Relaxed crystal structures

Mg2(PO4)Cl (Pna21), relaxed in r2SCAN:
{"group": "Pna2_1", "cell": {"a": 10.962, "b": 7.915, "c": 4.812}, "sites": [["Mg", "4a", 0.1214, 0.0979, 0], ["Mg", "4a", 0.1276, 0.6645, 0.0069], ["P", "4a", 0.167, 0.8801, 0.4515], ["O", "4a", 0.0426, 0.8782, 0.2945], ["O", "4a", 0.1521, 0.8809, 0.7679], ["O", "4a", 0.2306, 0.0404, 0.3456], ["O", "4a", 0.2335, 0.7215, 0.3464], ["Cl", "4a", 0.0621, 0.3774, 0.2543]]}

AlPO4 (Cmcm), relaxed in r2SCAN:
{"group": "Cmcm", "cell": {"a": 5.109, "b": 7.569, "c": 5.993}, "sites": [["Al", "4a", 0, 0, 0], ["P", "4c", 0, 0.3472, 0.25], ["O", "8f", 0, 0.2364, 0.0414], ["O", "8g", 0.2494, 0.4688, 0.25]]}

BPO4 (Pc), relaxed in r2SCAN:
{"group": "Pn", "cell": {"a": 6.152, "b": 4.527, "c": 4.475, "beta": 90.12}, "sites": [["P", "2a", 0.125, 0.8062, 0], ["B", "2a", 0.3756, 0.3071, -0.0002], ["O", "2a", 0.0685, 0.7782, 0.3318], ["O", "2a", 0.9231, 0.7228, 0.8194], ["O", "2a", 0.1861, 0.1254, 0.924], ["O", "2a", 0.3235, 0.6141, 0.9289]]}
